Relaxed structures from a DFT study of the bcc Mo(110) / about 7 Å of melt-quenched MoO2 / fcc Rh(111) junction

They can include metastable forms and reference structures, such as a clean host or a free molecule. Learned potentials proposed many of the starting structures, and made any amorphous part.

One of the parted halves (Mo78O25), relaxed in r2SCAN with the first 28 atoms held:
103
Lattice="8.1243 0 0 1.4299 11.8215 0 0 0 40" pbc="T T F"
Mo 1.502 0.422 6.5
Mo 4.506 1.267 6.5
Mo 7.509 2.111 6.5
Mo 2.389 2.955 6.5
Mo 5.392 3.8 6.5
Mo 8.396 4.644 6.5
Mo 3.275 5.489 6.5
Mo 6.279 6.333 6.5
Mo 1.158 7.177 6.5
Mo 4.162 8.022 6.5
Mo 7.166 8.866 6.5
Mo 2.045 9.711 6.5
Mo 5.049 10.555 6.5
Mo 8.052 11.399 6.5
Mo 0 0 8.751
Mo 3.004 0.844 8.751
Mo 6.007 1.689 8.751
Mo 0.887 2.533 8.751
Mo 3.89 3.378 8.751
Mo 6.894 4.222 8.751
Mo 1.773 5.066 8.751
Mo 4.777 5.911 8.751
Mo 7.781 6.755 8.751
Mo 2.66 7.6 8.751
Mo 5.664 8.444 8.751
Mo 8.667 9.288 8.751
Mo 3.547 10.133 8.751
Mo 6.551 10.977 8.751
Mo 1.504 0.426 10.989
Mo 4.508 1.277 11.007
Mo 7.512 2.11 10.996
Mo 2.379 2.971 11.011
Mo 5.395 3.797 10.993
Mo 8.395 4.646 11.011
Mo 3.281 5.482 11.001
Mo 6.282 6.33 10.995
Mo 1.164 7.164 11.007
Mo 4.159 8.03 10.986
Mo 7.165 8.86 10.998
Mo 2.037 9.717 10.997
Mo 5.045 10.555 10.993
Mo 8.05 11.404 10.988
Mo 3.012 0.849 13.237
Mo 6.029 1.671 13.238
Mo 6.941 4.171 13.242
Mo 4.783 5.877 13.218
Mo 2.658 7.575 13.243
Mo 5.654 8.417 13.24
Mo 8.65 9.262 13.241
Mo 3.544 10.106 13.245
Mo 6.549 10.948 13.247
Mo 8.112 0.004 13.253
Mo 0.907 2.531 13.283
Mo 3.915 3.364 13.297
Mo 1.788 5.04 13.344
Mo 7.774 6.719 13.279
Mo 6.352 6.138 15.385
Mo 2.087 9.593 15.425
Mo 1.55 0.401 15.463
Mo 4.529 1.161 15.454
Mo 5.426 3.728 15.462
Mo 3.326 5.418 15.534
Mo 1.239 7.12 15.529
Mo 4.212 7.797 15.532
Mo 7.073 8.727 15.524
Mo 5.016 10.41 15.485
Mo 8.064 11.289 15.457
Mo 7.574 2.089 15.616
Mo 8.502 4.539 15.605
Mo 2.369 2.838 15.652
O 3.268 10.698 16.729
O 8.009 0.394 16.766
O 5.843 2.225 16.766
O 7.535 7.159 16.806
O 2.635 8.188 16.782
O 5.388 8.926 16.82
O 8.425 9.779 16.764
O 6.302 11.485 16.802
O 2.988 1.315 16.885
O 3.896 3.974 16.863
O 1.735 5.736 16.902
O 0.618 3.109 17.14
O 5.717 5.498 18.447
Mo 4.291 0.508 18.517
Mo 4.073 8.033 18.513
Mo 2.255 11.251 18.469
Mo 4.637 4.036 18.713
Mo 7.278 6.703 18.676
Mo 8.498 10.026 18.729
O 8.331 5.082 18.897
Mo 1.817 6.323 18.959
O 8.83 8.132 18.973
O 3.293 9.569 18.963
O 4.259 2.207 19.13
O 0.282 1.144 19.179
Mo 8.197 2.996 19.186
O 3.067 4.744 19.159
O 5.879 7.908 19.226
O 7.18 11.381 19.192
O 4.348 11.711 19.317
O 6.481 3.291 19.556
O 3.225 7.148 19.932
O 0.99 3.277 20.565

One of the parted halves (Mo78O25, net moment 2.6 μB), relaxed in r2SCAN with the first 28 atoms held:
103
Lattice="8.1243 0 0 1.4299 11.8215 0 0 0 40" pbc="T T F"
Mo 1.502 0.422 6.5
Mo 4.506 1.267 6.5
Mo 7.509 2.111 6.5
Mo 2.389 2.955 6.5
Mo 5.392 3.8 6.5
Mo 8.396 4.644 6.5
Mo 3.275 5.489 6.5
Mo 6.279 6.333 6.5
Mo 1.158 7.177 6.5
Mo 4.162 8.022 6.5
Mo 7.166 8.866 6.5
Mo 2.045 9.711 6.5
Mo 5.049 10.555 6.5
Mo 8.052 11.399 6.5
Mo 0 0 8.751
Mo 3.004 0.844 8.751
Mo 6.007 1.689 8.751
Mo 0.887 2.533 8.751
Mo 3.89 3.378 8.751
Mo 6.894 4.222 8.751
Mo 1.773 5.066 8.751
Mo 4.777 5.911 8.751
Mo 7.781 6.755 8.751
Mo 2.66 7.6 8.751
Mo 5.664 8.444 8.751
Mo 8.667 9.288 8.751
Mo 3.547 10.133 8.751
Mo 6.551 10.977 8.751
Mo 1.502 0.414 10.99
Mo 4.507 1.271 11.009
Mo 7.503 2.114 10.998
Mo 2.378 2.962 11
Mo 5.392 3.793 10.994
Mo 8.386 4.652 11.008
Mo 3.277 5.481 10.989
Mo 6.283 6.334 10.995
Mo 1.162 7.169 11.011
Mo 4.164 8.035 10.987
Mo 7.169 8.866 11.001
Mo 2.041 9.713 10.999
Mo 5.053 10.559 10.997
Mo 8.054 11.403 10.998
Mo 8.096 0.001 13.243
Mo 0.887 2.518 13.244
Mo 6.934 4.201 13.25
Mo 4.788 5.896 13.2
Mo 2.668 7.575 13.226
Mo 3.014 0.834 13.255
Mo 6.018 1.658 13.264
Mo 3.908 3.352 13.269
Mo 1.786 5.05 13.296
Mo 7.784 6.735 13.294
Mo 5.663 8.414 13.254
Mo 8.65 9.268 13.267
Mo 3.545 10.103 13.261
Mo 6.541 10.957 13.268
Mo 1.519 0.376 15.445
Mo 5.412 3.741 15.383
Mo 2.149 9.627 15.386
Mo 4.518 1.143 15.526
Mo 2.304 2.849 15.546
Mo 8.525 4.569 15.524
Mo 3.299 5.391 15.458
Mo 6.226 6.134 15.525
Mo 1.297 7.119 15.509
Mo 4.238 7.794 15.524
Mo 7.071 8.729 15.52
Mo 8.055 11.279 15.538
Mo 7.567 2.076 15.597
Mo 5.086 10.441 15.558
O 2.824 1.346 16.734
O 3.81 3.86 16.699
O 7.618 7.163 16.74
O 7.998 0.418 16.805
O 5.86 2.384 16.841
O 2.617 8.226 16.782
O 3.327 10.704 16.757
O 1.828 5.725 16.918
O 5.338 8.918 16.907
O 8.394 9.734 16.867
O 6.35 11.537 16.959
O 0.639 3.161 17.095
O 6.189 5.182 17.446
Mo 5.102 3.66 18.389
Mo 3.917 8.066 18.427
Mo 2.478 11.441 18.457
Mo 7.196 6.62 18.554
Mo 8.809 9.711 18.727
Mo 4.538 0.119 18.863
Mo 2.307 5.96 18.962
O 4.504 1.896 19.081
Mo 8.465 3.147 19.12
O 3.705 4.706 19.08
O 8.498 5.251 19.072
O 5.691 7.439 19.135
O 8.753 7.747 19.063
O 2.606 9.529 19.132
O 0.427 1.165 19.197
O 4.328 11.294 19.222
O 7.462 10.788 19.384
O 6.656 3.378 19.496
O 3.156 7.151 19.995
O 1.464 3.295 20.362

One of the parted halves (Mo10O11Rh75), relaxed in r2SCAN with the first 30 atoms held:
96
Lattice="8.1243 0 0 1.4299 11.8215 0 0 0 40" pbc="T T F"
Rh 1.419 1.13 30.882
Rh 4.127 1.13 30.882
Rh 6.835 1.13 30.882
Rh 2.788 3.494 30.882
Rh 5.496 3.494 30.882
Rh 8.204 3.494 30.882
Rh 1.449 5.858 30.882
Rh 4.157 5.858 30.882
Rh 6.865 5.858 30.882
Rh 2.818 8.222 30.882
Rh 5.526 8.222 30.882
Rh 8.234 8.222 30.882
Rh 1.479 10.587 30.882
Rh 4.187 10.587 30.882
Rh 6.896 10.587 30.882
Rh 0.063 0.337 33.062
Rh 2.771 0.337 33.062
Rh 5.479 0.337 33.062
Rh 1.432 2.702 33.062
Rh 4.14 2.702 33.062
Rh 6.848 2.702 33.062
Rh 2.801 5.066 33.062
Rh 5.509 5.066 33.062
Rh 8.217 5.066 33.062
Rh 1.462 7.43 33.062
Rh 4.17 7.43 33.062
Rh 6.879 7.43 33.062
Rh 2.832 9.794 33.062
Rh 5.54 9.794 33.062
Rh 8.248 9.794 33.062
O 0.77 0.881 21.178
O 1.477 6.053 21.241
O 6.876 6.338 21.175
O 2.091 8.984 21.238
O 7.112 9.495 21.235
O 2.987 2.075 21.342
O 7.88 3.539 21.307
O 4.457 10.412 21.251
O 5.839 0.834 21.445
O 4.491 7.294 21.413
O 4.383 4.172 21.506
Mo 3.764 8.772 22.087
Mo 6.263 11.021 22.14
Mo 2.578 0.32 22.167
Mo 4.729 2.254 22.236
Mo 1.281 2.811 22.165
Mo 2.708 5.116 22.21
Mo 8.068 5.21 22.202
Mo 5.46 5.637 22.225
Mo 8.681 9.41 22.206
Mo 7.572 0.255 22.363
Rh 5.503 3.513 24.234
Rh 4.226 10.54 24.246
Rh 1.377 1.14 24.263
Rh 4.12 1.123 24.304
Rh 2.771 3.514 24.284
Rh 1.414 5.853 24.346
Rh 4.095 5.897 24.326
Rh 2.804 8.242 24.27
Rh 5.503 8.206 24.319
Rh 8.23 8.187 24.278
Rh 1.497 10.564 24.314
Rh 6.798 1.211 24.395
Rh 8.202 3.514 24.355
Rh 6.834 5.882 24.365
Rh 6.942 10.563 24.352
Rh 2.742 0.348 26.536
Rh 5.456 0.35 26.535
Rh 4.123 2.724 26.513
Rh 1.445 7.436 26.534
Rh 6.87 7.432 26.542
Rh 4.156 7.459 26.538
Rh 2.837 9.824 26.514
Rh 5.54 9.794 26.538
Rh 0.047 0.363 26.566
Rh 1.414 2.711 26.561
Rh 6.839 2.759 26.572
Rh 2.777 5.065 26.576
Rh 5.468 5.078 26.557
Rh 8.204 5.076 26.584
Rh 8.256 9.797 26.566
Rh 2.775 1.923 28.72
Rh 5.477 1.916 28.733
Rh 8.185 1.924 28.735
Rh 4.14 4.282 28.734
Rh 6.84 4.302 28.742
Rh 2.809 6.657 28.718
Rh 5.504 6.664 28.736
Rh 8.215 6.658 28.739
Rh 1.484 9.013 28.737
Rh 4.179 9.026 28.734
Rh 6.889 9.018 28.733
Rh 2.829 11.373 28.722
Rh 5.543 11.373 28.719
Rh 8.245 11.368 28.732
Rh 1.433 4.288 28.753

One of the parted halves (Mo70O11), relaxed in r2SCAN with the first 28 atoms held:
81
Lattice="8.1243 0 0 1.4299 11.8215 0 0 0 40" pbc="T T F"
Mo 1.502 0.422 6.5
Mo 4.506 1.267 6.5
Mo 7.509 2.111 6.5
Mo 2.389 2.955 6.5
Mo 5.392 3.8 6.5
Mo 8.396 4.644 6.5
Mo 3.275 5.489 6.5
Mo 6.279 6.333 6.5
Mo 1.158 7.177 6.5
Mo 4.162 8.022 6.5
Mo 7.166 8.866 6.5
Mo 2.045 9.711 6.5
Mo 5.049 10.555 6.5
Mo 8.052 11.399 6.5
Mo 0 0 8.751
Mo 3.004 0.844 8.751
Mo 6.007 1.689 8.751
Mo 0.887 2.533 8.751
Mo 3.89 3.378 8.751
Mo 6.894 4.222 8.751
Mo 1.773 5.066 8.751
Mo 4.777 5.911 8.751
Mo 7.781 6.755 8.751
Mo 2.66 7.6 8.751
Mo 5.664 8.444 8.751
Mo 8.667 9.288 8.751
Mo 3.547 10.133 8.751
Mo 6.551 10.977 8.751
Mo 1.506 0.422 11.014
Mo 4.507 1.262 11.012
Mo 7.509 2.103 11.02
Mo 2.387 2.943 11.01
Mo 5.38 3.79 11.006
Mo 8.386 4.63 10.993
Mo 3.267 5.483 10.998
Mo 6.286 6.325 10.989
Mo 1.168 7.177 10.976
Mo 4.176 8.025 10.978
Mo 7.176 8.878 10.98
Mo 2.054 9.721 10.994
Mo 5.053 10.571 10.997
Mo 8.059 11.408 11.008
Mo 1.787 5.033 13.235
Mo 4.774 5.895 13.25
Mo 7.764 6.738 13.195
Mo 2.639 7.592 13.206
Mo 5.67 8.446 13.203
Mo 8.687 9.269 13.242
Mo 3.023 0.807 13.311
Mo 6.021 1.662 13.31
Mo 0.904 2.498 13.292
Mo 3.904 3.343 13.277
Mo 6.91 4.192 13.275
Mo 3.567 10.096 13.286
Mo 6.572 10.942 13.295
Mo 1.454 11.778 13.307
Mo 3.267 5.467 15.374
Mo 6.314 6.311 15.352
Mo 1.215 7.065 15.394
Mo 8.342 4.629 15.474
Mo 4.276 7.923 15.486
Mo 7.292 8.73 15.493
Mo 1.561 0.297 15.579
Mo 4.539 1.171 15.566
Mo 7.513 2.01 15.556
Mo 2.36 2.944 15.577
Mo 5.347 3.799 15.578
Mo 2.162 9.558 15.581
Mo 5.151 10.411 15.58
Mo 8.139 11.26 15.576
O 2.655 7.614 16.644
O 8.005 0.489 16.749
O 2.854 1.382 16.725
O 5.833 2.252 16.724
O 0.682 3.149 16.706
O 3.659 4.056 16.711
O 6.701 4.889 16.669
O 5.681 8.623 16.707
O 8.618 9.635 16.73
O 6.458 11.431 16.739
O 3.485 10.544 16.751

One of the parted halves (Mo18O25Rh75), relaxed in r2SCAN with the first 30 atoms held:
118
Lattice="8.1243 0 0 1.4299 11.8215 0 0 0 40" pbc="T T F"
Rh 2.044 1.235 31.04
Rh 4.752 1.235 31.04
Rh 7.46 1.235 31.04
Rh 0.705 3.6 31.04
Rh 3.413 3.6 31.04
Rh 6.121 3.6 31.04
Rh 2.074 5.964 31.04
Rh 4.782 5.964 31.04
Rh 7.49 5.964 31.04
Rh 3.443 8.328 31.04
Rh 6.151 8.328 31.04
Rh 8.859 8.328 31.04
Rh 2.104 10.693 31.04
Rh 4.812 10.693 31.04
Rh 7.521 10.693 31.04
Rh 0.691 2.028 33.22
Rh 3.399 2.028 33.22
Rh 6.108 2.028 33.22
Rh 2.061 4.392 33.22
Rh 4.769 4.392 33.22
Rh 7.477 4.392 33.22
Rh 3.43 6.756 33.22
Rh 6.138 6.756 33.22
Rh 8.846 6.756 33.22
Rh 2.091 9.121 33.22
Rh 4.799 9.121 33.22
Rh 7.507 9.121 33.22
Rh 3.46 11.485 33.22
Rh 6.168 11.485 33.22
Rh 8.876 11.485 33.22
O 0.881 5.676 17.393
O 1.912 10.504 18.277
O 6.511 6.856 18.448
Mo 3.785 2.405 18.581
Mo 7.353 0.088 18.737
O 5.263 0.991 18.731
O 7.203 10.263 18.736
Mo 8.196 5.953 18.819
O 2.134 3.535 18.932
O 4.526 9.107 18.897
O 2.324 1.011 18.984
O 7.548 3.941 19.031
O 4.566 4.149 18.973
O 8.61 7.967 18.981
O 3.119 6.722 19.085
Mo 2.436 8.607 19.13
Mo 6.449 8.595 19.099
Mo 6.023 2.727 19.397
Mo 0.71 2.253 19.544
Mo 3.513 10.746 19.583
Mo 3.067 5.103 19.938
O 7.101 1.177 20.426
Mo 7.095 11.491 20.4
O 1.069 5.695 20.512
O 5.214 10.92 20.576
O 6.462 8.333 20.878
O 2.281 8.363 21.047
O 5.865 3.374 21.254
O 0.411 3.059 21.352
O 3.201 3.511 21.398
O 2.937 10.883 21.454
O 6.224 5.826 21.63
O 3.289 5.984 21.651
O 8.05 10.453 21.67
O 4.809 0.872 21.772
Mo 3.027 0.092 22.327
Mo 7.39 4.378 22.344
Mo 4.59 4.653 22.269
Mo 1.467 6.984 22.306
Mo 1.436 9.619 22.339
Mo 1.96 2.478 22.375
Mo 7.041 7.415 22.455
Mo 6.192 1.915 22.767
Rh 0.738 3.584 24.446
Rh 3.405 3.622 24.405
Rh 4.834 10.696 24.418
Rh 2.076 1.241 24.523
Rh 7.567 1.164 24.455
Rh 6.116 3.692 24.516
Rh 7.567 5.931 24.52
Rh 2.122 5.984 24.499
Rh 4.769 5.991 24.497
Rh 3.478 8.31 24.496
Rh 8.85 8.337 24.452
Rh 6.145 8.356 24.464
Rh 2.127 10.672 24.456
Rh 7.548 10.678 24.529
Rh 4.719 1.222 24.567
Rh 0.693 2.022 26.724
Rh 3.401 2.031 26.711
Rh 6.131 2.017 26.713
Rh 2.07 4.37 26.686
Rh 4.777 4.395 26.704
Rh 7.48 4.363 26.734
Rh 6.165 6.739 26.708
Rh 8.875 6.725 26.713
Rh 3.442 6.756 26.699
Rh 2.108 9.107 26.681
Rh 4.788 9.101 26.707
Rh 7.504 9.106 26.692
Rh 3.49 11.456 26.724
Rh 6.178 11.456 26.696
Rh 8.886 11.457 26.694
Rh 0.688 0.428 28.876
Rh 3.408 0.439 28.893
Rh 6.106 0.432 28.887
Rh 2.065 2.799 28.9
Rh 4.767 2.815 28.873
Rh 7.469 2.798 28.896
Rh 0.729 5.164 28.895
Rh 3.42 5.182 28.888
Rh 6.136 5.177 28.894
Rh 2.094 7.54 28.883
Rh 4.801 7.526 28.893
Rh 7.514 7.539 28.872
Rh 3.451 9.894 28.904
Rh 6.159 9.885 28.889
Rh 8.875 9.886 28.881

One of the parted halves (Mo18O25Rh75, net moment 4.1 μB), relaxed in r2SCAN with the first 30 atoms held:
118
Lattice="8.1243 0 0 1.4299 11.8215 0 0 0 40" pbc="T T F"
Rh 2.044 1.235 31.04
Rh 4.752 1.235 31.04
Rh 7.46 1.235 31.04
Rh 0.705 3.6 31.04
Rh 3.413 3.6 31.04
Rh 6.121 3.6 31.04
Rh 2.074 5.964 31.04
Rh 4.782 5.964 31.04
Rh 7.49 5.964 31.04
Rh 3.443 8.328 31.04
Rh 6.151 8.328 31.04
Rh 8.859 8.328 31.04
Rh 2.104 10.693 31.04
Rh 4.812 10.693 31.04
Rh 7.521 10.693 31.04
Rh 0.691 2.028 33.22
Rh 3.399 2.028 33.22
Rh 6.108 2.028 33.22
Rh 2.061 4.392 33.22
Rh 4.769 4.392 33.22
Rh 7.477 4.392 33.22
Rh 3.43 6.756 33.22
Rh 6.138 6.756 33.22
Rh 8.846 6.756 33.22
Rh 2.091 9.121 33.22
Rh 4.799 9.121 33.22
Rh 7.507 9.121 33.22
Rh 3.46 11.485 33.22
Rh 6.168 11.485 33.22
Rh 8.876 11.485 33.22
O 0.825 5.762 17.343
O 6.412 6.83 18.432
O 1.913 10.498 18.369
Mo 7.179 0.01 18.504
O 7.153 10.265 18.649
O 5.162 1.002 18.743
Mo 3.624 2.369 18.662
Mo 8.141 5.992 18.784
O 2.035 3.624 18.93
O 7.473 4.033 18.943
O 4.439 9.176 18.924
O 2.082 0.905 19.026
O 4.55 4.177 18.966
O 8.514 7.967 19.024
O 3.048 6.658 19.078
Mo 2.38 8.571 19.09
Mo 6.453 8.575 19.116
Mo 6.026 2.736 19.342
Mo 0.526 2.367 19.35
Mo 3.572 10.804 19.603
Mo 3.082 5.07 19.935
O 7.185 1.097 20.174
Mo 7.084 11.505 20.348
O 0.951 5.659 20.553
O 5.239 10.933 20.655
O 6.408 8.339 20.914
O 2.333 8.353 21.067
O 5.949 3.324 21.187
O 0.474 2.878 21.332
O 3.286 3.38 21.308
O 2.948 10.944 21.421
O 6.219 5.798 21.619
O 8.14 10.428 21.569
O 3.248 5.884 21.656
O 4.911 0.898 21.773
Mo 4.643 4.582 22.237
Mo 7.472 4.36 22.274
Mo 1.444 6.985 22.285
Mo 1.471 9.633 22.31
Mo 3.117 0.146 22.353
Mo 2.058 2.47 22.428
Mo 7.007 7.383 22.452
Mo 6.273 1.951 22.773
Rh 0.734 3.58 24.416
Rh 3.413 3.639 24.406
Rh 8.855 8.345 24.43
Rh 2.131 10.669 24.446
Rh 4.837 10.696 24.436
Rh 7.568 1.146 24.488
Rh 6.122 3.708 24.5
Rh 7.576 5.926 24.497
Rh 2.117 5.991 24.483
Rh 4.769 5.992 24.471
Rh 3.485 8.311 24.498
Rh 6.149 8.357 24.465
Rh 7.547 10.678 24.538
Rh 2.067 1.235 24.562
Rh 4.718 1.232 24.556
Rh 0.691 2.025 26.733
Rh 3.402 2.035 26.717
Rh 6.133 2.022 26.711
Rh 2.066 4.372 26.677
Rh 4.775 4.393 26.697
Rh 7.476 4.364 26.723
Rh 6.162 6.735 26.696
Rh 8.871 6.727 26.7
Rh 3.439 6.753 26.692
Rh 2.105 9.104 26.676
Rh 4.786 9.099 26.708
Rh 7.504 9.104 26.687
Rh 8.883 11.45 26.705
Rh 3.488 11.451 26.734
Rh 6.179 11.463 26.693
Rh 0.686 0.427 28.875
Rh 3.408 0.441 28.89
Rh 6.104 0.434 28.884
Rh 2.064 2.803 28.895
Rh 4.766 2.82 28.868
Rh 7.469 2.802 28.892
Rh 0.727 5.168 28.888
Rh 3.419 5.183 28.879
Rh 6.137 5.18 28.887
Rh 2.093 7.538 28.875
Rh 4.8 7.525 28.887
Rh 7.512 7.539 28.861
Rh 3.449 9.891 28.902
Rh 6.157 9.886 28.882
Rh 8.874 9.883 28.877
